Relaxed structures from a DFT study of the etch step *OH + *OH → *O + H2O(g) (H2O forming from OH and a neighbouring OH; once the site has reacted with 2 HF) on bare amorphous HfO2

They can include metastable forms and reference structures, such as a clean host or a free molecule. Learned potentials proposed many of the starting structures, and made any amorphous part.

A slab (FH7Hf28O59), relaxed in r2SCAN+rVV10 with the first 49 atoms held:
95
Lattice="11.0452 0 0 -0.3012 10.8186 0 0 0 25" pbc="T T F"
H 3.936 6.808 6
O 4.147 7.473 6.655
H 0.503 1.544 7.021
H 2.618 3.776 7.005
O 1.034 0.885 7.479
O 1.971 3.436 7.627
H 6.892 8.544 7.691
O 1.544 9.102 7.87
O 9.528 8.735 8.066
Hf 3.057 7.979 8.209
H 4.377 10.627 8.22
O 2.018 6.307 8.3
O 4.565 9.685 8.312
O 6.901 8.257 8.61
Hf -0.088 9.996 8.559
O 10.165 4.413 8.75
Hf 2.333 1.742 8.914
O 4.261 1.958 8.916
Hf 1.026 4.792 8.981
H 6.879 6.044 8.958
O 9.872 0.572 9.287
O 6.962 5.309 9.578
O 7.571 2.533 9.751
Hf 8.725 8.243 9.782
O 1.72 0.124 9.932
Hf 5.617 9.168 10.042
O 1.548 3.061 10.13
Hf 8.717 4.309 10.109
O 3.958 7.954 10.117
Hf 5.618 2.347 10.356
O 9.403 6.454 10.389
O 10.53 9.066 10.431
O 5.564 0.263 10.567
Hf 8.797 1.012 10.78
O 7.66 9.826 10.836
O 0.983 5.385 10.872
O 5.046 4.194 10.951
O 6.887 7.56 10.973
O 9.74 2.813 11.216
Hf 6.206 5.764 11.69
O 1.466 8.172 11.661
Hf 0.733 10.249 11.7
Hf -0.152 6.857 11.828
Hf 0.517 3.438 11.92
O 7.726 4.499 11.956
O 4.279 2.079 12.061
O 6.846 1.814 12.203
Hf 3.387 7.977 12.179
O 5.192 9.052 12.168
O 9.951 0.181 12.285
O 4.16 6.137 12.332
O 0.995 1.491 12.374
O 2.828 10.197 12.512
Hf 5.133 0.301 12.625
O 10.323 5.068 12.624
Hf 7.348 8.722 12.745
Hf 4 3.962 12.75
O 9.391 8.083 12.809
O 2.023 4.128 13.147
O 6.738 6.89 13.418
Hf 7.447 3.1 13.637
O 5.764 4.411 13.635
O 6.671 10.453 13.567
O 0.466 9.892 13.758
Hf 10.749 1.033 14.025
O 0.45 6.886 13.995
O -0.066 3.13 14.172
O 3.006 8.144 14.279
O 8.763 1.665 14.4
O 4.486 0.275 14.504
O 3.795 2.859 14.532
Hf 10.377 5.16 14.612
O 8.389 4.703 14.689
Hf 10.136 8.553 14.727
Hf 2.355 10.181 14.812
O 7.921 8.666 14.905
Hf 1.924 3.275 15.008
O 1.534 1.255 15.097
O 6.32 2.454 15.203
Hf 7.527 6.486 15.203
O 3.444 5.215 15.253
Hf 7.628 10.8 15.266
Hf 2.143 6.703 15.444
O 9.653 10.44 15.433
O 9.524 6.789 15.662
Hf 5.097 4.096 15.766
O 0.935 4.93 15.825
O 0.928 8.641 15.954
Hf 4.891 1.017 16.337
O 6.238 5.662 16.347
O 3.066 10.59 16.625
O 6.621 0.105 16.692
H 0.996 8.806 16.903
O 4.452 2.817 17.114
F 2.559 7.075 17.268

A slab (FH7Hf28O59), relaxed in r2SCAN+rVV10 with the first 49 atoms held:
95
Lattice="11.0452 0 0 -0.3012 10.8186 0 0 0 25" pbc="T T F"
H 3.936 6.808 6
O 4.147 7.473 6.655
H 0.503 1.544 7.021
H 2.618 3.776 7.005
O 1.034 0.885 7.479
O 1.971 3.436 7.627
H 6.892 8.544 7.691
O 1.544 9.102 7.87
O 9.528 8.735 8.066
Hf 3.057 7.979 8.209
H 4.377 10.627 8.22
O 2.018 6.307 8.3
O 4.565 9.685 8.312
O 6.901 8.257 8.61
Hf -0.088 9.996 8.559
O 10.165 4.413 8.75
Hf 2.333 1.742 8.914
O 4.261 1.958 8.916
Hf 1.026 4.792 8.981
H 6.879 6.044 8.958
O 9.872 0.572 9.287
O 6.962 5.309 9.578
O 7.571 2.533 9.751
Hf 8.725 8.243 9.782
O 1.72 0.124 9.932
Hf 5.617 9.168 10.042
O 1.548 3.061 10.13
Hf 8.717 4.309 10.109
O 3.958 7.954 10.117
Hf 5.618 2.347 10.356
O 9.403 6.454 10.389
O 10.53 9.066 10.431
O 5.564 0.263 10.567
Hf 8.797 1.012 10.78
O 7.66 9.826 10.836
O 0.983 5.385 10.872
O 5.046 4.194 10.951
O 6.887 7.56 10.973
O 9.74 2.813 11.216
Hf 6.206 5.764 11.69
O 1.466 8.172 11.661
Hf 0.733 10.249 11.7
Hf -0.152 6.857 11.828
Hf 0.517 3.438 11.92
O 7.726 4.499 11.956
O 4.279 2.079 12.061
O 6.846 1.814 12.203
Hf 3.387 7.977 12.179
O 5.192 9.052 12.168
O 9.923 0.157 12.292
O 4.135 6.117 12.346
O 0.961 1.484 12.363
O 2.83 10.203 12.488
Hf 5.113 0.271 12.613
O 10.304 5.041 12.591
Hf 7.387 8.719 12.741
Hf 3.954 3.943 12.754
O 9.415 8.068 12.852
O 2.009 4.12 13.19
O 6.758 6.897 13.413
O 6.66 10.425 13.587
Hf 7.415 3.095 13.665
O 5.715 4.455 13.675
O 0.478 9.877 13.748
O 0.506 6.84 13.874
Hf 10.72 1.014 14.006
O 10.934 3.095 14.24
O 3.073 8.174 14.236
O 8.715 1.633 14.405
O 4.449 0.346 14.485
Hf 10.374 5.111 14.565
O 3.756 3.026 14.716
O 8.382 4.695 14.674
Hf 10.27 8.564 14.794
O 7.949 8.658 14.939
Hf 2.336 10.174 14.891
O 1.513 1.163 15.041
Hf 1.836 3.179 15.2
Hf 7.613 6.539 15.182
O 6.285 2.547 15.255
Hf 2.007 6.819 15.288
Hf 7.649 10.746 15.269
O 9.685 10.435 15.443
O 3.563 5.575 15.648
O 9.603 6.764 15.618
O 0.948 5.033 15.743
Hf 5.109 4.342 15.76
O 1.045 8.487 15.914
Hf 4.941 1.106 16.267
O 6.359 5.759 16.393
O 6.59 0.118 16.646
O 3.126 10.709 16.65
F 2.131 3.003 17.133
O 4.71 2.96 17.326
H 3.805 3.055 17.681

A slab (F2H8Hf28O59), relaxed in r2SCAN+rVV10 with the first 49 atoms held:
97
Lattice="11.0452 0 0 -0.3012 10.8186 0 0 0 25" pbc="T T F"
H 3.936 6.808 6
O 4.147 7.473 6.655
H 0.503 1.544 7.021
H 2.618 3.776 7.005
O 1.034 0.885 7.479
O 1.971 3.436 7.627
H 6.892 8.544 7.691
O 1.544 9.102 7.87
O 9.528 8.735 8.066
Hf 3.057 7.979 8.209
H 4.377 10.627 8.22
O 2.018 6.307 8.3
O 4.565 9.685 8.312
O 6.901 8.257 8.61
Hf -0.088 9.996 8.559
O 10.165 4.413 8.75
Hf 2.333 1.742 8.914
O 4.261 1.958 8.916
Hf 1.026 4.792 8.981
H 6.879 6.044 8.958
O 9.872 0.572 9.287
O 6.962 5.309 9.578
O 7.571 2.533 9.751
Hf 8.725 8.243 9.782
O 1.72 0.124 9.932
Hf 5.617 9.168 10.042
O 1.548 3.061 10.13
Hf 8.717 4.309 10.109
O 3.958 7.954 10.117
Hf 5.618 2.347 10.356
O 9.403 6.454 10.389
O 10.53 9.066 10.431
O 5.564 0.263 10.567
Hf 8.797 1.012 10.78
O 7.66 9.826 10.836
O 0.983 5.385 10.872
O 5.046 4.194 10.951
O 6.887 7.56 10.973
O 9.74 2.813 11.216
Hf 6.206 5.764 11.69
O 1.466 8.172 11.661
Hf 0.733 10.249 11.7
Hf -0.152 6.857 11.828
Hf 0.517 3.438 11.92
O 7.726 4.499 11.956
O 4.279 2.079 12.061
O 6.846 1.814 12.203
Hf 3.387 7.977 12.179
O 5.192 9.052 12.168
O 9.922 0.162 12.291
O 0.965 1.477 12.356
O 4.16 6.117 12.368
O 2.851 10.21 12.518
O 10.298 5.033 12.583
Hf 5.098 0.281 12.682
Hf 3.948 3.945 12.743
Hf 7.383 8.704 12.733
O 9.406 8.055 12.833
O 2.003 4.12 13.162
O 6.762 6.871 13.409
Hf 7.478 3.152 13.576
O 6.664 10.415 13.564
O 5.747 4.386 13.689
O 0.48 9.863 13.73
O 0.511 6.832 13.864
Hf 10.723 1.007 14.005
O 10.94 3.084 14.236
O 3.042 8.165 14.218
O 8.694 1.647 14.402
O 4.478 0.445 14.585
Hf 10.414 5.118 14.559
O 3.763 3.171 14.701
O 8.425 4.69 14.657
Hf 10.282 8.557 14.796
Hf 2.387 10.186 14.811
O 7.951 8.637 14.928
O 1.535 1.145 15.018
Hf 1.843 3.147 15.198
Hf 7.64 6.525 15.176
Hf 7.66 10.712 15.238
Hf 1.996 6.85 15.331
O 6.467 2.702 15.429
O 9.694 10.435 15.424
O 9.62 6.748 15.615
O 0.998 5.017 15.723
Hf 5.041 4.429 15.803
O 3.6 5.74 15.824
O 0.966 8.442 15.932
H 7.115 2.57 16.132
O 6.413 5.745 16.403
O 6.675 0.144 16.634
O 3.082 10.362 16.627
Hf 4.836 0.857 16.745
F 2.114 2.91 17.104
O 4.742 3 17.279
H 4.081 3.119 17.974
F 4.802 0.727 18.655

A slab (F2H8Hf28O59), relaxed in r2SCAN+rVV10 with the first 49 atoms held:
97
Lattice="11.0452 0 0 -0.3012 10.8186 0 0 0 25" pbc="T T F"
H 3.936 6.808 6
O 4.147 7.473 6.655
H 0.503 1.544 7.021
H 2.618 3.776 7.005
O 1.034 0.885 7.479
O 1.971 3.436 7.627
H 6.892 8.544 7.691
O 1.544 9.102 7.87
O 9.528 8.735 8.066
Hf 3.057 7.979 8.209
H 4.377 10.627 8.22
O 2.018 6.307 8.3
O 4.565 9.685 8.312
O 6.901 8.257 8.61
Hf -0.088 9.996 8.559
O 10.165 4.413 8.75
Hf 2.333 1.742 8.914
O 4.261 1.958 8.916
Hf 1.026 4.792 8.981
H 6.879 6.044 8.958
O 9.872 0.572 9.287
O 6.962 5.309 9.578
O 7.571 2.533 9.751
Hf 8.725 8.243 9.782
O 1.72 0.124 9.932
Hf 5.617 9.168 10.042
O 1.548 3.061 10.13
Hf 8.717 4.309 10.109
O 3.958 7.954 10.117
Hf 5.618 2.347 10.356
O 9.403 6.454 10.389
O 10.53 9.066 10.431
O 5.564 0.263 10.567
Hf 8.797 1.012 10.78
O 7.66 9.826 10.836
O 0.983 5.385 10.872
O 5.046 4.194 10.951
O 6.887 7.56 10.973
O 9.74 2.813 11.216
Hf 6.206 5.764 11.69
O 1.466 8.172 11.661
Hf 0.733 10.249 11.7
Hf -0.152 6.857 11.828
Hf 0.517 3.438 11.92
O 7.726 4.499 11.956
O 4.279 2.079 12.061
O 6.846 1.814 12.203
Hf 3.387 7.977 12.179
O 5.192 9.052 12.168
O 9.971 0.141 12.235
O 0.975 1.491 12.354
O 4.174 6.109 12.372
O 2.836 10.174 12.506
Hf 5.152 0.268 12.636
O 10.298 5.036 12.588
Hf 3.977 3.924 12.77
Hf 7.367 8.744 12.785
O 9.401 8.064 12.854
O 2.037 4.094 13.194
O 6.763 6.882 13.423
Hf 7.502 3.143 13.572
O 6.646 10.445 13.634
O 5.739 4.363 13.74
O 0.466 9.854 13.726
O 0.507 6.821 13.869
Hf 10.697 1.011 13.975
O 8.711 1.638 14.215
O 10.939 3.096 14.223
O 3.06 8.144 14.229
O 4.368 0.409 14.471
Hf 10.387 5.109 14.569
O 8.396 4.706 14.67
O 3.796 3.031 14.766
Hf 10.232 8.561 14.783
Hf 2.287 10.132 14.821
O 1.502 1.149 15.012
O 7.945 8.657 14.971
Hf 1.835 3.142 15.189
Hf 7.621 6.557 15.203
Hf 1.987 6.822 15.308
Hf 7.953 0.023 15.404
O 6.482 2.58 15.432
O 9.686 10.432 15.378
O 9.614 6.755 15.628
O 0.972 5.01 15.737
O 3.58 5.631 15.737
Hf 5.073 4.384 15.826
O 1.02 8.48 15.895
H 7.191 2.405 16.105
Hf 4.763 0.995 16.316
O 6.383 5.749 16.418
O 6 10.702 16.508
O 3.003 10.596 16.64
F 8.386 1.428 16.781
F 2.175 2.942 17.109
O 4.758 2.938 17.35
H 3.897 3.064 17.786

A slab (F2H6Hf28O58), relaxed in r2SCAN+rVV10 with the first 49 atoms held:
94
Lattice="11.0452 0 0 -0.3012 10.8186 0 0 0 25" pbc="T T F"
H 3.936 6.808 6
O 4.147 7.473 6.655
H 0.503 1.544 7.021
H 2.618 3.776 7.005
O 1.034 0.885 7.479
O 1.971 3.436 7.627
H 6.892 8.544 7.691
O 1.544 9.102 7.87
O 9.528 8.735 8.066
Hf 3.057 7.979 8.209
H 4.377 10.627 8.22
O 2.018 6.307 8.3
O 4.565 9.685 8.312
O 6.901 8.257 8.61
Hf -0.088 9.996 8.559
O 10.165 4.413 8.75
Hf 2.333 1.742 8.914
O 4.261 1.958 8.916
Hf 1.026 4.792 8.981
H 6.879 6.044 8.958
O 9.872 0.572 9.287
O 6.962 5.309 9.578
O 7.571 2.533 9.751
Hf 8.725 8.243 9.782
O 1.72 0.124 9.932
Hf 5.617 9.168 10.042
O 1.548 3.061 10.13
Hf 8.717 4.309 10.109
O 3.958 7.954 10.117
Hf 5.618 2.347 10.356
O 9.403 6.454 10.389
O 10.53 9.066 10.431
O 5.564 0.263 10.567
Hf 8.797 1.012 10.78
O 7.66 9.826 10.836
O 0.983 5.385 10.872
O 5.046 4.194 10.951
O 6.887 7.56 10.973
O 9.74 2.813 11.216
Hf 6.206 5.764 11.69
O 1.466 8.172 11.661
Hf 0.733 10.249 11.7
Hf -0.152 6.857 11.828
Hf 0.517 3.438 11.92
O 7.726 4.499 11.956
O 4.279 2.079 12.061
O 6.846 1.814 12.203
Hf 3.387 7.977 12.179
O 5.192 9.052 12.168
O 9.962 0.164 12.249
O 0.991 1.497 12.348
O 4.191 6.097 12.4
O 2.841 10.168 12.364
Hf 5.052 0.258 12.618
O 10.295 5.041 12.588
Hf 7.367 8.708 12.747
Hf 4.002 3.921 12.796
O 9.389 8.09 12.842
O 2.078 4.088 13.204
O 6.753 6.859 13.406
O 6.662 10.45 13.516
Hf 7.425 3.089 13.622
O 0.449 9.898 13.766
O 5.716 4.328 13.867
O 0.444 6.859 13.879
Hf 10.748 1.037 13.972
O -0.075 3.13 14.213
O 2.998 8.168 14.246
O 8.817 1.731 14.26
O 4.362 0.23 14.483
Hf 10.311 5.12 14.567
O 8.331 4.695 14.74
O 3.817 2.933 14.847
Hf 10.152 8.631 14.778
O 7.864 8.693 14.917
O 1.493 1.194 15.05
Hf 2.265 10.183 15.008
O 6.498 1.893 15.06
Hf 7.804 0.197 15.161
Hf 1.825 3.222 15.238
Hf 7.571 6.594 15.206
Hf 1.887 6.874 15.316
O 9.53 10.519 15.366
O 9.564 6.814 15.608
O 0.862 5.046 15.756
O 3.394 5.59 15.752
Hf 4.994 4.511 15.915
O 0.959 8.545 15.944
Hf 4.747 1.352 16.187
O 6.276 5.935 16.438
O 3.343 0.024 16.698
F 6.403 0.008 16.694
F 2.152 2.974 17.114
O 5.05 3.045 17.184

A slab (F2H6Hf28O58), relaxed in r2SCAN+rVV10 with the first 49 atoms held:
94
Lattice="11.0452 0 0 -0.3012 10.8186 0 0 0 25" pbc="T T F"
H 3.94 6.81 6
O 4.15 7.47 6.65
H 0.5 1.54 7.02
H 2.62 3.78 7.01
O 1.03 0.89 7.48
O 1.97 3.44 7.63
H 6.89 8.54 7.69
O 1.54 9.1 7.87
O 9.53 8.74 8.07
Hf 3.06 7.98 8.21
H 4.38 10.63 8.22
O 2.02 6.31 8.3
O 4.56 9.68 8.31
O 6.9 8.26 8.61
Hf -0.09 10 8.56
O 10.17 4.41 8.75
Hf 2.33 1.74 8.91
O 4.26 1.96 8.92
Hf 1.03 4.79 8.98
H 6.88 6.04 8.96
O 9.87 0.57 9.29
O 6.96 5.31 9.58
O 7.57 2.53 9.75
Hf 8.72 8.24 9.78
O 1.72 0.12 9.93
Hf 5.62 9.17 10.04
O 1.55 3.06 10.13
Hf 8.72 4.31 10.11
O 3.96 7.95 10.12
Hf 5.62 2.35 10.36
O 9.4 6.45 10.39
O 10.53 9.07 10.43
O 5.56 0.26 10.57
Hf 8.8 1.01 10.78
O 7.66 9.83 10.84
O 0.98 5.39 10.87
O 5.05 4.19 10.95
O 6.89 7.56 10.97
O 9.74 2.81 11.22
Hf 6.21 5.76 11.69
O 1.47 8.17 11.66
Hf 0.73 10.25 11.7
Hf -0.15 6.86 11.83
Hf 0.52 3.44 11.92
O 7.73 4.5 11.96
O 4.28 2.08 12.06
O 6.85 1.81 12.2
Hf 3.39 7.98 12.18
O 5.19 9.05 12.17
O 9.92 0.153 12.292
O 4.139 6.115 12.339
O 0.954 1.482 12.355
O 2.828 10.204 12.492
Hf 5.116 0.271 12.612
O 10.31 5.04 12.594
Hf 7.389 8.721 12.741
Hf 3.962 3.94 12.758
O 9.413 8.066 12.857
O 2.025 4.098 13.19
O 6.765 6.897 13.411
O 6.661 10.427 13.584
Hf 7.433 3.092 13.659
O 5.718 4.469 13.678
O 0.471 9.871 13.744
O 0.512 6.835 13.874
Hf 10.718 1.013 14.005
O 10.935 3.093 14.246
O 3.072 8.172 14.235
O 8.716 1.631 14.404
O 4.455 0.329 14.486
Hf 10.38 5.106 14.57
O 8.386 4.7 14.677
O 3.781 2.99 14.761
Hf 10.267 8.571 14.8
O 7.94 8.663 14.946
Hf 2.329 10.164 14.885
O 1.512 1.151 15.022
O 6.296 2.554 15.221
Hf 1.846 3.165 15.224
Hf 7.622 6.548 15.181
Hf 2.006 6.815 15.285
Hf 7.629 10.757 15.272
O 9.673 10.438 15.443
O 3.574 5.57 15.587
O 9.609 6.768 15.619
Hf 5.128 4.361 15.734
O 0.956 5.03 15.749
O 1.046 8.491 15.908
Hf 4.886 1.144 16.243
O 6.359 5.773 16.39
O 6.535 0.154 16.618
O 3.108 10.723 16.641
F 2.19 2.943 17.103
F 4.857 3.004 17.297

A slab (F2H6Hf28O58), relaxed in r2SCAN+rVV10 with the first 49 atoms held:
94
Lattice="11.0452 0 0 -0.3012 10.8186 0 0 0 25" pbc="T T F"
H 3.94 6.81 6
O 4.15 7.47 6.65
H 0.5 1.54 7.02
H 2.62 3.78 7.01
O 1.03 0.89 7.48
O 1.97 3.44 7.63
H 6.89 8.54 7.69
O 1.54 9.1 7.87
O 9.53 8.74 8.07
Hf 3.06 7.98 8.21
H 4.38 10.63 8.22
O 2.02 6.31 8.3
O 4.56 9.68 8.31
O 6.9 8.26 8.61
Hf -0.09 10 8.56
O 10.17 4.41 8.75
Hf 2.33 1.74 8.91
O 4.26 1.96 8.92
Hf 1.03 4.79 8.98
H 6.88 6.04 8.96
O 9.87 0.57 9.29
O 6.96 5.31 9.58
O 7.57 2.53 9.75
Hf 8.72 8.24 9.78
O 1.72 0.12 9.93
Hf 5.62 9.17 10.04
O 1.55 3.06 10.13
Hf 8.72 4.31 10.11
O 3.96 7.95 10.12
Hf 5.62 2.35 10.36
O 9.4 6.45 10.39
O 10.53 9.07 10.43
O 5.56 0.26 10.57
Hf 8.8 1.01 10.78
O 7.66 9.83 10.84
O 0.98 5.39 10.87
O 5.05 4.19 10.95
O 6.89 7.56 10.97
O 9.74 2.81 11.22
Hf 6.21 5.76 11.69
O 1.47 8.17 11.66
Hf 0.73 10.25 11.7
Hf -0.15 6.86 11.83
Hf 0.52 3.44 11.92
O 7.73 4.5 11.96
O 4.28 2.08 12.06
O 6.85 1.81 12.2
Hf 3.39 7.98 12.18
O 5.19 9.05 12.17
O 9.916 0.158 12.287
O 0.955 1.478 12.349
O 4.176 6.113 12.377
O 2.838 10.193 12.496
Hf 5.084 0.267 12.64
O 10.293 5.038 12.583
Hf 3.972 3.939 12.776
O 9.399 8.069 12.838
Hf 7.373 8.715 12.751
O 2.023 4.119 13.162
O 6.762 6.873 13.406
Hf 7.483 3.149 13.549
O 6.634 10.427 13.588
O 5.763 4.366 13.733
O 0.463 9.866 13.737
O 0.489 6.846 13.874
Hf 10.705 1.012 14
O 10.933 3.092 14.218
O 3.052 8.161 14.235
O 8.695 1.648 14.388
O 4.414 0.412 14.523
Hf 10.38 5.12 14.562
O 3.761 3.104 14.728
O 8.393 4.672 14.688
Hf 10.246 8.564 14.787
O 7.924 8.654 14.932
Hf 2.32 10.169 14.897
O 1.509 1.143 15.011
F 6.337 2.363 15.111
Hf 1.823 3.155 15.213
Hf 7.6 6.515 15.191
Hf 1.988 6.839 15.332
Hf 7.622 10.755 15.268
O 9.661 10.44 15.426
O 9.591 6.761 15.613
O 0.955 5.026 15.716
Hf 4.996 4.377 15.91
O 3.531 5.677 15.864
O 1.008 8.496 15.918
Hf 4.845 1.079 16.396
O 6.378 5.742 16.417
O 6.577 0.162 16.643
O 3.07 10.623 16.683
F 2.034 2.915 17.097
O 4.89 2.913 17.186

A slab (F2H6Hf28O58), relaxed in r2SCAN+rVV10 with the first 49 atoms held:
94
Lattice="11.0452 0 0 -0.3012 10.8186 0 0 0 25" pbc="T T F"
H 3.936 6.808 6
O 4.147 7.473 6.655
H 0.503 1.544 7.021
H 2.618 3.776 7.005
O 1.034 0.885 7.479
O 1.971 3.436 7.627
H 6.892 8.544 7.691
O 1.544 9.102 7.87
O 9.528 8.735 8.066
Hf 3.057 7.979 8.209
H 4.377 10.627 8.22
O 2.018 6.307 8.3
O 4.565 9.685 8.312
O 6.901 8.257 8.61
Hf -0.088 9.996 8.559
O 10.165 4.413 8.75
Hf 2.333 1.742 8.914
O 4.261 1.958 8.916
Hf 1.026 4.792 8.981
H 6.879 6.044 8.958
O 9.872 0.572 9.287
O 6.962 5.309 9.578
O 7.571 2.533 9.751
Hf 8.725 8.243 9.782
O 1.72 0.124 9.932
Hf 5.617 9.168 10.042
O 1.548 3.061 10.13
Hf 8.717 4.309 10.109
O 3.958 7.954 10.117
Hf 5.618 2.347 10.356
O 9.403 6.454 10.389
O 10.53 9.066 10.431
O 5.564 0.263 10.567
Hf 8.797 1.012 10.78
O 7.66 9.826 10.836
O 0.983 5.385 10.872
O 5.046 4.194 10.951
O 6.887 7.56 10.973
O 9.74 2.813 11.216
Hf 6.206 5.764 11.69
O 1.466 8.172 11.661
Hf 0.733 10.249 11.7
Hf -0.152 6.857 11.828
Hf 0.517 3.438 11.92
O 7.726 4.499 11.956
O 4.279 2.079 12.061
O 6.846 1.814 12.203
Hf 3.387 7.977 12.179
O 5.192 9.052 12.168
O 9.989 0.158 12.239
O 4.148 6.109 12.347
O 1.011 1.503 12.376
O 2.828 10.159 12.493
Hf 5.192 0.273 12.636
O 10.294 5.051 12.595
Hf 3.992 3.934 12.732
Hf 7.371 8.763 12.799
O 9.425 8.075 12.866
O 2.035 4.135 13.183
O 6.757 6.902 13.429
O 6.671 10.458 13.635
Hf 7.438 3.071 13.669
O 5.707 4.437 13.697
O 0.486 9.883 13.753
O 0.518 6.783 13.892
Hf 10.715 1.01 13.99
O 10.947 3.117 14.136
O 8.756 1.657 14.277
O 3.065 8.124 14.26
O 4.375 0.309 14.454
Hf 10.325 5.1 14.576
O 3.76 2.964 14.698
O 8.348 4.705 14.683
Hf 10.225 8.558 14.79
Hf 2.294 10.138 14.853
Hf 1.831 3.244 15.016
O 7.951 8.658 14.984
O 1.487 1.251 15.097
Hf 7.579 6.574 15.212
O 6.294 2.461 15.25
Hf 1.982 6.801 15.293
O 9.704 10.419 15.365
Hf 7.982 0.081 15.476
O 3.472 5.415 15.626
O 9.59 6.747 15.627
Hf 5.111 4.283 15.728
O 0.904 4.919 15.804
O 1.024 8.448 15.912
Hf 4.862 1.002 16.234
O 6.285 5.738 16.37
O 6.008 10.633 16.527
O 2.999 10.694 16.63
F 8.556 1.196 16.962
F 4.604 2.91 17.244
